Relaxed surfaces of Lu3As2Se (Immm)

Miller indices refer to the conventional cell with roughly a = 4.0 Å, b = 5.6 Å, c = 12.0 Å. A slab's termination, or an adsorbate's site, needn't be the most stable one. Unless it was free, the lattice is the bulk crystal's, which may come from another functional.

A (010) slab (10 As, 15 Lu and 5 Se atoms), relaxed in r2SCAN:
30
Lattice="4.0012 0 0 0 12.011 0 0 0 26.5287" pbc="T T F"
As 2.001 1.991 7.522
Se 2.001 6.006 7.485
As 2.001 10.02 7.522
Lu 0 0 7.732
Lu 0 3.903 7.789
Lu 0 8.108 7.789
Se 0 0 10.448
Lu 2.001 6.006 10.447
Lu 2.001 2.077 10.466
As 0 4.028 10.469
As 0 7.983 10.469
Lu 2.001 9.934 10.466
Lu 0 0 13.264
As 2.001 1.981 13.264
Lu 0 3.922 13.264
Se 2.001 6.006 13.264
Lu 0 8.089 13.264
As 2.001 10.03 13.264
Se 0 0 16.08
Lu 2.001 2.077 16.063
As 0 4.028 16.06
Lu 2.001 6.006 16.081
As 0 7.983 16.06
Lu 2.001 9.934 16.063
Lu 0 3.903 18.739
Lu 0 8.108 18.739
Lu 0 0 18.797
As 2.001 1.991 19.007
Se 2.001 6.006 19.044
As 2.001 10.02 19.007

A (103) slab (10 As, 15 Lu and 5 Se atoms), relaxed in r2SCAN:
30
Lattice="5.6444 0 0 -2.8222 8.4905 0 0 0 26.683" pbc="T T F"
As 2.822 2.863 7.57
Se 0 5.649 7.613
As 2.822 8.468 7.554
Lu 2.822 0.072 7.844
Lu 0 2.754 7.809
Lu 2.822 5.659 7.862
As 2.822 0.022 10.541
Se 0 2.834 10.531
Lu 2.822 2.827 10.521
As 2.822 5.644 10.534
Lu 2.822 8.435 10.466
Lu 0 5.728 10.584
Se 0 0.005 13.341
Lu 2.822 0.005 13.341
As 2.822 2.818 13.318
Lu 2.822 5.61 13.3
Lu 0 2.891 13.383
As 0 5.683 13.365
Lu 2.822 2.773 16.099
As 0 2.857 16.149
As 0 8.479 16.142
Lu 0 0.066 16.217
Lu 0 5.673 16.162
Se 2.822 5.666 16.152
Lu 0 2.842 18.821
Lu 0 8.429 18.839
Lu 2.822 5.747 18.874
As 0 0.033 19.129
Se 2.822 2.852 19.07
As 0 5.638 19.113

A (105) slab (20 As, 30 Lu and 10 Se atoms), relaxed in r2SCAN:
60
Lattice="5.6444 0 0 0 23.3347 0 0 0 25.5377" pbc="T T F"
Se 2.822 0.15 7.509
Lu 0 0.325 7.852
As 2.822 14.577 8.05
As 0 2.913 8.251
Lu 0 14.722 8.404
Lu 2.822 2.834 8.565
As 0 17.341 8.898
As 2.822 5.558 8.983
Lu 2.822 17.133 9.111
Lu 0 5.451 9.267
Se 0 8.221 9.649
Se 2.822 19.924 9.625
Lu 2.822 8.158 9.883
Lu 0 19.869 9.918
As 2.822 10.912 10.157
As 0 22.642 10.328
Lu 2.822 22.709 10.338
Lu 0 10.919 10.447
Lu 2.822 13.627 10.71
As 0 13.715 10.94
Lu 0 2.053 11.033
As 2.822 2.079 11.153
Se 2.822 16.45 11.745
Lu 0 16.48 11.707
Lu 2.822 4.796 11.821
Se 0 4.79 11.937
As 2.822 7.527 12.482
Lu 0 7.577 12.549
As 0 19.186 12.501
Lu 2.822 19.249 12.484
Lu 2.822 10.273 12.989
As 2.822 21.999 13.036
As 0 10.322 13.056
Lu 0 21.935 13.054
Se 2.822 13.06 13.601
Lu 0 13.054 13.717
Se 0 1.4 13.792
Lu 2.822 1.369 13.831
As 0 15.771 14.384
Lu 2.822 15.797 14.505
As 2.822 4.135 14.598
Lu 0 4.223 14.828
Lu 2.822 6.931 15.091
Lu 0 18.475 15.2
As 2.822 18.543 15.21
As 0 6.938 15.381
Lu 2.822 21.316 15.62
Lu 0 9.692 15.654
Se 2.822 9.629 15.889
Se 0 21.26 15.913
Lu 2.822 12.398 16.271
Lu 0 0.716 16.427
As 2.822 0.508 16.639
As 0 12.292 16.554
Lu 0 15.016 16.972
Lu 2.822 3.128 17.134
As 2.822 14.937 17.287
As 0 3.273 17.487
Lu 2.822 17.525 17.686
Se 0 17.7 18.028
